Relaxed crystal structures

RhPdB (Fdd2), relaxed in r2SCAN:
{"group": "Fdd2", "cell": {"a": 8.679, "b": 10.091, "c": 6.616}, "sites": [["Rh", "16b", 0.0231, 0.131, 0], ["Pd", "16b", 0.0809, 0.1177, 0.5752], ["B", "16b", 0.0551, 0.2307, 0.2733]]}

RhCuB (Fdd2), relaxed in r2SCAN:
{"group": "Fdd2", "cell": {"a": 8.509, "b": 9.871, "c": 6.472}, "sites": [["Rh", "16b", 0.0203, 0.1358, 0], ["Cu", "16b", 0.0819, 0.1166, 0.5802], ["B", "16b", 0.056, 0.2307, 0.2751]]}

IrPtB (Fdd2), relaxed in r2SCAN:
{"group": "Fdd2", "cell": {"a": 8.666, "b": 10.342, "c": 6.696}, "sites": [["Ir", "16b", 0.0147, 0.1305, 0], ["Pt", "16b", 0.0722, 0.1188, 0.5775], ["B", "16b", 0.0541, 0.2306, 0.2744]]}
